Relaxed structures from a DFT study of the etch step PF3(g) → F (on 2 Zn) + PF2 (on 1 O and 1 Zn) (PF3 breaking its P-F bond) on bare wurtzite ZnO(10-10)

They can include metastable forms, forms that only their symmetry keeps from distorting, and reference structures, such as a clean host or a free molecule. Many lattices were held, and may come from another functional. Learned potentials proposed many of the starting structures, and made any amorphous part.

A slab (3 F, 64 O, 1 P and 64 Zn atoms), relaxed in r2SCAN+rVV10 with the first 64 atoms held:
132
Lattice="12.9027 0 0 0 10.3924 0 0 0 25" pbc="T T F"
O 1.611 1.972 6
O 4.837 1.972 6
O 8.062 1.972 6
O 11.288 1.972 6
O 1.611 7.168 6
O 4.837 7.168 6
O 8.062 7.168 6
O 11.288 7.168 6
Zn 1.607 0.163 6.344
Zn 4.833 0.163 6.344
Zn 8.059 0.163 6.344
Zn 11.284 0.163 6.344
Zn 1.607 5.359 6.344
Zn 4.833 5.359 6.344
Zn 8.059 5.359 6.344
Zn 11.284 5.359 6.344
Zn 3.224 2.578 6.815
Zn 6.45 2.578 6.815
Zn 9.675 2.578 6.815
Zn 12.901 2.578 6.815
Zn 3.224 7.774 6.815
Zn 6.45 7.774 6.815
Zn 9.675 7.774 6.815
Zn 12.901 7.774 6.815
O 3.22 4.541 6.964
O 6.446 4.541 6.964
O 9.671 4.541 6.964
O 12.897 4.541 6.964
O 3.22 9.737 6.964
O 6.446 9.737 6.964
O 9.671 9.737 6.964
O 12.897 9.737 6.964
O 0.003 1.941 8.765
O 3.228 1.941 8.765
O 6.454 1.941 8.765
O 9.68 1.941 8.765
O 0.003 7.137 8.765
O 3.228 7.137 8.765
O 6.454 7.137 8.765
O 9.68 7.137 8.765
Zn -0.001 5.179 8.878
Zn 3.225 5.179 8.878
Zn 6.45 5.179 8.878
Zn 9.676 5.179 8.878
Zn -0.001 10.376 8.878
Zn 3.225 10.376 8.878
Zn 6.45 10.376 8.878
Zn 9.676 10.376 8.878
Zn 1.616 2.556 9.675
Zn 4.841 2.556 9.675
Zn 8.067 2.556 9.675
Zn 11.293 2.556 9.675
Zn 1.616 7.752 9.675
Zn 4.841 7.752 9.675
Zn 8.067 7.752 9.675
Zn 11.293 7.752 9.675
O 1.612 4.53 9.758
O 4.838 4.53 9.758
O 8.064 4.53 9.758
O 11.289 4.53 9.758
O 1.612 9.726 9.758
O 4.838 9.726 9.758
O 8.064 9.726 9.758
O 11.289 9.726 9.758
O 1.624 1.938 11.557
O 8.078 1.937 11.569
O 11.306 1.946 11.568
O 4.832 1.951 11.574
Zn 4.842 5.15 11.645
Zn 8.078 5.15 11.649
Zn 1.629 5.173 11.621
Zn 11.293 5.157 11.635
O 1.622 7.136 11.557
O 4.831 7.125 11.567
O 8.075 7.127 11.565
O 11.313 7.13 11.567
Zn 8.077 10.35 11.645
Zn 1.625 10.355 11.638
Zn 4.855 10.364 11.639
Zn 11.288 10.361 11.638
Zn 6.452 7.768 12.446
Zn 0.027 2.56 12.477
Zn 3.21 2.573 12.489
Zn 6.459 2.579 12.453
Zn 9.694 2.576 12.466
O 0.026 4.534 12.546
Zn 0.027 7.795 12.467
Zn 3.217 7.786 12.477
Zn 9.694 7.772 12.451
O 3.24 9.746 12.542
O 0.003 9.751 12.538
O 3.211 4.543 12.583
O 6.457 4.54 12.559
O 9.694 4.539 12.57
O 6.461 9.731 12.551
O 9.686 9.734 12.562
O 0.019 1.946 14.366
O 3.225 1.948 14.386
O 6.464 1.933 14.367
O 9.701 1.938 14.381
Zn 12.828 5.21 14.386
O 0.038 7.15 14.356
O 3.209 7.146 14.37
O 6.46 7.128 14.363
O 9.695 7.124 14.367
Zn 3.296 5.204 14.459
Zn 6.472 5.163 14.515
Zn 9.691 5.159 14.528
Zn 3.251 10.339 14.482
Zn 12.898 10.343 14.48
Zn 6.465 10.355 14.502
Zn 9.689 10.36 14.518
Zn 4.851 2.732 15.014
Zn 8.078 2.738 15.002
Zn 11.318 2.736 15.031
Zn 4.839 7.935 14.997
Zn 8.078 7.944 14.985
Zn 11.315 7.936 14.995
Zn 1.624 2.354 15.338
O 4.846 4.553 15.318
O 8.078 4.553 15.34
O 11.325 4.562 15.34
Zn 1.623 7.931 15.252
O 1.623 9.803 15.308
O 4.854 9.752 15.322
O 8.074 9.756 15.33
O 11.3 9.75 15.328
O 1.591 4.598 15.436
F 1.586 6.644 16.83
P 1.383 4.862 17.027
F 1.42 2.773 17.158
F 2.875 4.776 17.526

A slab (3 F, 64 O, 1 P and 64 Zn atoms), relaxed in r2SCAN+rVV10 with the first 64 atoms held:
132
Lattice="12.9027 0 0 0 10.3924 0 0 0 25" pbc="T T F"
O 1.611 1.972 6
O 4.837 1.972 6
O 8.062 1.972 6
O 11.288 1.972 6
O 1.611 7.168 6
O 4.837 7.168 6
O 8.062 7.168 6
O 11.288 7.168 6
Zn 1.607 0.163 6.344
Zn 4.833 0.163 6.344
Zn 8.059 0.163 6.344
Zn 11.284 0.163 6.344
Zn 1.607 5.359 6.344
Zn 4.833 5.359 6.344
Zn 8.059 5.359 6.344
Zn 11.284 5.359 6.344
Zn 3.224 2.578 6.815
Zn 6.45 2.578 6.815
Zn 9.675 2.578 6.815
Zn 12.901 2.578 6.815
Zn 3.224 7.774 6.815
Zn 6.45 7.774 6.815
Zn 9.675 7.774 6.815
Zn 12.901 7.774 6.815
O 3.22 4.541 6.964
O 6.446 4.541 6.964
O 9.671 4.541 6.964
O 12.897 4.541 6.964
O 3.22 9.737 6.964
O 6.446 9.737 6.964
O 9.671 9.737 6.964
O 12.897 9.737 6.964
O 0.003 1.941 8.765
O 3.228 1.941 8.765
O 6.454 1.941 8.765
O 9.68 1.941 8.765
O 0.003 7.137 8.765
O 3.228 7.137 8.765
O 6.454 7.137 8.765
O 9.68 7.137 8.765
Zn -0.001 5.179 8.878
Zn 3.225 5.179 8.878
Zn 6.45 5.179 8.878
Zn 9.676 5.179 8.878
Zn -0.001 10.376 8.878
Zn 3.225 10.376 8.878
Zn 6.45 10.376 8.878
Zn 9.676 10.376 8.878
Zn 1.616 2.556 9.675
Zn 4.841 2.556 9.675
Zn 8.067 2.556 9.675
Zn 11.293 2.556 9.675
Zn 1.616 7.752 9.675
Zn 4.841 7.752 9.675
Zn 8.067 7.752 9.675
Zn 11.293 7.752 9.675
O 1.612 4.53 9.758
O 4.838 4.53 9.758
O 8.064 4.53 9.758
O 11.289 4.53 9.758
O 1.612 9.726 9.758
O 4.838 9.726 9.758
O 8.064 9.726 9.758
O 11.289 9.726 9.758
O 1.641 1.938 11.545
O 11.267 1.93 11.539
O 4.826 1.968 11.6
O 8.094 1.955 11.598
Zn 4.842 5.146 11.644
Zn 1.64 5.179 11.609
Zn 11.253 5.153 11.627
O 1.634 7.14 11.557
O 4.837 7.125 11.564
O 8.075 7.121 11.563
O 11.294 7.126 11.568
Zn 1.611 10.36 11.637
Zn 4.854 10.38 11.636
Zn 8.08 10.369 11.646
Zn 11.28 10.352 11.641
Zn 8.072 5.138 11.656
Zn 12.899 2.577 12.387
Zn 0.017 7.765 12.449
Zn 3.233 7.813 12.448
Zn 6.46 7.774 12.441
Zn 3.194 2.562 12.532
Zn 6.467 2.587 12.476
O 0.019 4.551 12.491
Zn 9.682 7.779 12.461
O 0 9.711 12.515
O 6.458 9.74 12.548
Zn 9.724 2.555 12.558
O 3.208 4.537 12.585
O 6.445 4.549 12.577
O 9.679 4.524 12.577
O 9.679 9.741 12.578
O 3.237 9.773 12.553
O 12.886 1.916 14.187
Zn 12.757 5.168 14.32
O 3.214 7.153 14.343
O 6.459 1.956 14.401
Zn 3.295 5.207 14.437
O 0.049 7.115 14.367
O 6.455 7.135 14.363
O 9.683 7.098 14.363
Zn 12.867 10.361 14.439
O 3.161 2.007 14.485
O 9.791 1.969 14.493
Zn 9.676 5.116 14.54
Zn 6.454 5.165 14.535
Zn 3.236 10.387 14.489
Zn 6.464 10.373 14.497
Zn 9.705 10.389 14.54
Zn 4.845 2.749 15.049
Zn 8.121 2.717 15.029
Zn 11.304 7.904 14.983
Zn 4.842 7.961 14.974
Zn 8.084 7.953 14.972
Zn 1.626 7.98 15.115
Zn 1.486 2.351 15.33
Zn 11.481 2.673 15.327
O 11.309 4.557 15.334
O 11.308 9.713 15.324
O 1.601 9.827 15.298
O 4.841 9.777 15.311
O 8.074 9.765 15.318
O 8.051 4.54 15.352
O 1.56 4.589 15.441
O 4.816 4.576 15.357
F 0.173 2.478 16.725
F 1.922 6.565 16.846
P 1.252 5.039 16.947
F 2.508 4.392 17.659

A slab (3 F, 64 O, 1 P and 64 Zn atoms), relaxed in r2SCAN+rVV10 with the first 64 atoms held:
132
Lattice="12.9027 0 0 0 10.3924 0 0 0 25" pbc="T T F"
O 1.611 1.972 6
O 4.837 1.972 6
O 8.062 1.972 6
O 11.288 1.972 6
O 1.611 7.168 6
O 4.837 7.168 6
O 8.062 7.168 6
O 11.288 7.168 6
Zn 1.607 0.163 6.344
Zn 4.833 0.163 6.344
Zn 8.059 0.163 6.344
Zn 11.284 0.163 6.344
Zn 1.607 5.359 6.344
Zn 4.833 5.359 6.344
Zn 8.059 5.359 6.344
Zn 11.284 5.359 6.344
Zn 3.224 2.578 6.815
Zn 6.45 2.578 6.815
Zn 9.675 2.578 6.815
Zn 12.901 2.578 6.815
Zn 3.224 7.774 6.815
Zn 6.45 7.774 6.815
Zn 9.675 7.774 6.815
Zn 12.901 7.774 6.815
O 3.22 4.541 6.964
O 6.446 4.541 6.964
O 9.671 4.541 6.964
O 12.897 4.541 6.964
O 3.22 9.737 6.964
O 6.446 9.737 6.964
O 9.671 9.737 6.964
O 12.897 9.737 6.964
O 0.003 1.941 8.765
O 3.228 1.941 8.765
O 6.454 1.941 8.765
O 9.68 1.941 8.765
O 0.003 7.137 8.765
O 3.228 7.137 8.765
O 6.454 7.137 8.765
O 9.68 7.137 8.765
Zn -0.001 5.179 8.878
Zn 3.225 5.179 8.878
Zn 6.45 5.179 8.878
Zn 9.676 5.179 8.878
Zn -0.001 10.376 8.878
Zn 3.225 10.376 8.878
Zn 6.45 10.376 8.878
Zn 9.676 10.376 8.878
Zn 1.616 2.556 9.675
Zn 4.841 2.556 9.675
Zn 8.067 2.556 9.675
Zn 11.293 2.556 9.675
Zn 1.616 7.752 9.675
Zn 4.841 7.752 9.675
Zn 8.067 7.752 9.675
Zn 11.293 7.752 9.675
O 1.612 4.53 9.758
O 4.838 4.53 9.758
O 8.064 4.53 9.758
O 11.289 4.53 9.758
O 1.612 9.726 9.758
O 4.838 9.726 9.758
O 8.064 9.726 9.758
O 11.289 9.726 9.758
O 1.623 1.928 11.557
O 4.836 1.936 11.565
O 8.073 1.93 11.56
O 11.31 1.936 11.564
Zn 4.851 5.149 11.646
Zn 8.076 5.149 11.647
Zn 11.3 5.149 11.646
Zn 1.624 5.154 11.642
O 1.624 7.129 11.56
O 4.849 7.126 11.562
O 8.075 7.127 11.562
O 11.301 7.126 11.562
Zn 1.623 10.346 11.644
Zn 8.072 10.345 11.646
Zn 4.843 10.353 11.644
Zn 11.302 10.352 11.644
Zn 6.457 2.575 12.44
Zn 9.691 2.576 12.438
Zn 0.012 7.767 12.45
Zn 6.461 7.774 12.446
Zn 9.689 7.773 12.446
Zn 0.027 2.585 12.458
Zn 3.217 2.585 12.463
Zn 3.236 7.766 12.451
O 0.012 4.545 12.562
O 3.235 4.546 12.562
O 6.463 4.536 12.565
O 9.688 4.536 12.566
O 0.01 9.728 12.56
O 3.234 9.728 12.562
O 6.456 9.735 12.561
O 9.688 9.734 12.56
O 0.011 1.946 14.356
O 3.234 1.947 14.362
O 6.463 1.937 14.356
O 9.689 1.937 14.355
O 0.028 7.131 14.367
O 3.225 7.131 14.369
O 6.465 7.137 14.363
O 9.692 7.136 14.363
Zn 0.034 5.156 14.512
Zn 3.218 5.155 14.513
Zn 6.463 5.171 14.517
Zn 9.693 5.171 14.52
Zn 0.001 10.373 14.498
Zn 3.246 10.373 14.499
Zn 6.458 10.363 14.515
Zn 9.692 10.364 14.513
Zn 4.853 2.768 14.962
Zn 8.077 2.757 14.975
Zn 11.299 2.769 14.959
Zn 4.844 7.945 14.983
Zn 11.313 7.945 14.981
Zn 1.626 7.986 14.987
Zn 8.079 7.959 14.981
Zn 1.619 2.631 15.176
O 4.845 4.574 15.336
O 8.077 4.566 15.338
O 11.312 4.574 15.341
O 1.623 9.798 15.343
O 4.846 9.757 15.341
O 8.075 9.768 15.337
O 11.303 9.756 15.339
O 1.626 4.534 15.353
P 1.665 2.884 17.591
F 2.909 3.72 17.979
F 0.528 3.815 18.078
F 1.673 1.877 18.782

A slab (3 F, 64 O, 1 P and 64 Zn atoms), relaxed in r2SCAN+rVV10 with the first 64 atoms held:
132
Lattice="12.9027 0 0 0 10.3924 0 0 0 25" pbc="T T F"
O 1.611 1.972 6
O 4.837 1.972 6
O 8.062 1.972 6
O 11.288 1.972 6
O 1.611 7.168 6
O 4.837 7.168 6
O 8.062 7.168 6
O 11.288 7.168 6
Zn 1.607 0.163 6.344
Zn 4.833 0.163 6.344
Zn 8.059 0.163 6.344
Zn 11.284 0.163 6.344
Zn 1.607 5.359 6.344
Zn 4.833 5.359 6.344
Zn 8.059 5.359 6.344
Zn 11.284 5.359 6.344
Zn 3.224 2.578 6.815
Zn 6.45 2.578 6.815
Zn 9.675 2.578 6.815
Zn 12.901 2.578 6.815
Zn 3.224 7.774 6.815
Zn 6.45 7.774 6.815
Zn 9.675 7.774 6.815
Zn 12.901 7.774 6.815
O 3.22 4.541 6.964
O 6.446 4.541 6.964
O 9.671 4.541 6.964
O 12.897 4.541 6.964
O 3.22 9.737 6.964
O 6.446 9.737 6.964
O 9.671 9.737 6.964
O 12.897 9.737 6.964
O 0.003 1.941 8.765
O 3.228 1.941 8.765
O 6.454 1.941 8.765
O 9.68 1.941 8.765
O 0.003 7.137 8.765
O 3.228 7.137 8.765
O 6.454 7.137 8.765
O 9.68 7.137 8.765
Zn -0.001 5.179 8.878
Zn 3.225 5.179 8.878
Zn 6.45 5.179 8.878
Zn 9.676 5.179 8.878
Zn -0.001 10.376 8.878
Zn 3.225 10.376 8.878
Zn 6.45 10.376 8.878
Zn 9.676 10.376 8.878
Zn 1.616 2.556 9.675
Zn 4.841 2.556 9.675
Zn 8.067 2.556 9.675
Zn 11.293 2.556 9.675
Zn 1.616 7.752 9.675
Zn 4.841 7.752 9.675
Zn 8.067 7.752 9.675
Zn 11.293 7.752 9.675
O 1.612 4.53 9.758
O 4.838 4.53 9.758
O 8.064 4.53 9.758
O 11.289 4.53 9.758
O 1.612 9.726 9.758
O 4.838 9.726 9.758
O 8.064 9.726 9.758
O 11.289 9.726 9.758
O 1.624 1.931 11.561
O 4.855 1.929 11.56
O 8.075 1.93 11.562
O 11.299 1.928 11.561
Zn 8.07 5.149 11.647
Zn 1.62 5.157 11.639
Zn 4.848 5.156 11.643
Zn 11.303 5.155 11.645
O 1.622 7.128 11.56
O 4.842 7.13 11.564
O 8.076 7.126 11.563
O 11.314 7.13 11.567
Zn 1.623 10.345 11.645
Zn 4.853 10.343 11.645
Zn 8.074 10.345 11.646
Zn 11.3 10.342 11.646
Zn 0.009 2.568 12.445
Zn 3.242 2.566 12.442
Zn 9.688 2.577 12.447
Zn 6.46 7.769 12.448
Zn 9.694 7.767 12.448
Zn 6.465 2.577 12.45
Zn 0.025 7.778 12.475
Zn 3.225 7.782 12.46
O 0.015 4.531 12.564
O 3.23 4.53 12.558
O 6.455 4.538 12.567
O 9.687 4.538 12.558
O 0.01 9.739 12.563
O 3.237 9.742 12.56
O 6.462 9.73 12.562
O 9.686 9.728 12.559
O 0.019 1.934 14.364
O 3.243 1.938 14.362
O 6.466 1.936 14.364
O 9.69 1.931 14.359
O 0.027 7.135 14.377
O 3.237 7.135 14.356
O 6.464 7.131 14.365
O 9.696 7.13 14.364
Zn 3.253 5.178 14.475
Zn 6.456 5.166 14.523
Zn 9.682 5.165 14.514
Zn 12.894 5.177 14.493
Zn 0.022 10.348 14.52
Zn 3.229 10.353 14.515
Zn 6.463 10.361 14.514
Zn 9.69 10.356 14.509
Zn 1.631 2.743 14.971
Zn 11.303 2.742 14.989
Zn 4.858 2.751 14.995
Zn 8.083 2.75 14.99
Zn 8.081 7.949 14.985
Zn 11.312 7.945 14.997
Zn 4.848 7.953 14.982
Zn 1.637 7.911 15.127
O 1.626 4.57 15.348
O 4.836 4.564 15.345
O 8.071 4.561 15.338
O 11.299 4.555 15.323
O 1.627 9.754 15.345
O 4.849 9.763 15.334
O 8.076 9.76 15.335
O 11.302 9.76 15.334
F 1.8 6.689 17.003
F 0.368 4.894 17.697
P 1.911 5.198 17.675
F 1.958 5.795 19.149

A slab (3 F, 64 O, 1 P and 64 Zn atoms), relaxed in r2SCAN+rVV10 with the first 64 atoms held:
132
Lattice="12.9027 0 0 0 10.3924 0 0 0 25" pbc="T T F"
O 1.611 1.972 6
O 4.837 1.972 6
O 8.062 1.972 6
O 11.288 1.972 6
O 1.611 7.168 6
O 4.837 7.168 6
O 8.062 7.168 6
O 11.288 7.168 6
Zn 1.607 0.163 6.344
Zn 4.833 0.163 6.344
Zn 8.059 0.163 6.344
Zn 11.284 0.163 6.344
Zn 1.607 5.359 6.344
Zn 4.833 5.359 6.344
Zn 8.059 5.359 6.344
Zn 11.284 5.359 6.344
Zn 3.224 2.578 6.815
Zn 6.45 2.578 6.815
Zn 9.675 2.578 6.815
Zn 12.901 2.578 6.815
Zn 3.224 7.774 6.815
Zn 6.45 7.774 6.815
Zn 9.675 7.774 6.815
Zn 12.901 7.774 6.815
O 3.22 4.541 6.964
O 6.446 4.541 6.964
O 9.671 4.541 6.964
O 12.897 4.541 6.964
O 3.22 9.737 6.964
O 6.446 9.737 6.964
O 9.671 9.737 6.964
O 12.897 9.737 6.964
O 0.003 1.941 8.765
O 3.228 1.941 8.765
O 6.454 1.941 8.765
O 9.68 1.941 8.765
O 0.003 7.137 8.765
O 3.228 7.137 8.765
O 6.454 7.137 8.765
O 9.68 7.137 8.765
Zn -0.001 5.179 8.878
Zn 3.225 5.179 8.878
Zn 6.45 5.179 8.878
Zn 9.676 5.179 8.878
Zn -0.001 10.376 8.878
Zn 3.225 10.376 8.878
Zn 6.45 10.376 8.878
Zn 9.676 10.376 8.878
Zn 1.616 2.556 9.675
Zn 4.841 2.556 9.675
Zn 8.067 2.556 9.675
Zn 11.293 2.556 9.675
Zn 1.616 7.752 9.675
Zn 4.841 7.752 9.675
Zn 8.067 7.752 9.675
Zn 11.293 7.752 9.675
O 1.612 4.53 9.758
O 4.838 4.53 9.758
O 8.064 4.53 9.758
O 11.289 4.53 9.758
O 1.612 9.726 9.758
O 4.838 9.726 9.758
O 8.064 9.726 9.758
O 11.289 9.726 9.758
O 1.619 1.932 11.559
O 4.857 1.934 11.563
O 8.077 1.936 11.566
O 11.305 1.935 11.566
Zn 11.308 5.149 11.648
Zn 1.614 5.154 11.64
Zn 4.859 5.156 11.639
Zn 8.085 5.151 11.644
O 1.625 7.129 11.563
O 4.856 7.131 11.563
O 8.08 7.128 11.563
O 11.307 7.127 11.563
Zn 1.622 10.349 11.645
Zn 11.306 10.35 11.646
Zn 4.855 10.35 11.645
Zn 8.082 10.351 11.645
Zn 3.237 2.573 12.439
Zn 3.24 7.782 12.44
Zn 9.695 7.776 12.449
Zn 0.015 2.577 12.462
Zn 6.466 2.578 12.462
Zn 9.691 2.578 12.455
O 3.237 4.537 12.539
Zn 0.014 7.776 12.456
Zn 6.47 7.78 12.45
O 0.014 4.538 12.574
O 6.466 4.54 12.56
O 9.693 4.539 12.566
O 0.013 9.736 12.568
O 3.238 9.738 12.556
O 6.467 9.74 12.563
O 9.692 9.736 12.562
O 3.227 1.937 14.342
O 0.022 1.943 14.379
O 6.467 1.948 14.381
O 9.691 1.942 14.371
O 0.021 7.132 14.37
O 3.245 7.14 14.354
O 6.468 7.14 14.367
O 9.698 7.137 14.364
Zn 0.02 5.167 14.53
Zn 3.221 5.178 14.452
Zn 6.484 5.175 14.495
Zn 9.699 5.171 14.517
Zn 0.017 10.368 14.523
Zn 3.233 10.365 14.508
Zn 6.472 10.37 14.515
Zn 9.694 10.368 14.515
Zn 4.835 2.709 15.02
Zn 1.637 2.754 15.02
Zn 8.083 2.76 15.011
Zn 11.307 2.754 15.001
Zn 1.634 7.948 15.002
Zn 4.854 7.961 14.988
Zn 8.086 7.954 14.994
Zn 11.312 7.955 14.993
O 1.645 4.574 15.347
O 4.846 4.567 15.293
O 8.081 4.576 15.338
O 11.308 4.566 15.346
O 1.629 9.759 15.342
O 4.852 9.773 15.328
O 8.081 9.765 15.338
O 11.305 9.766 15.34
F 3.76 3.159 17.192
P 4.121 4.695 17.588
F 5.655 4.451 17.864
F 3.666 4.496 19.099
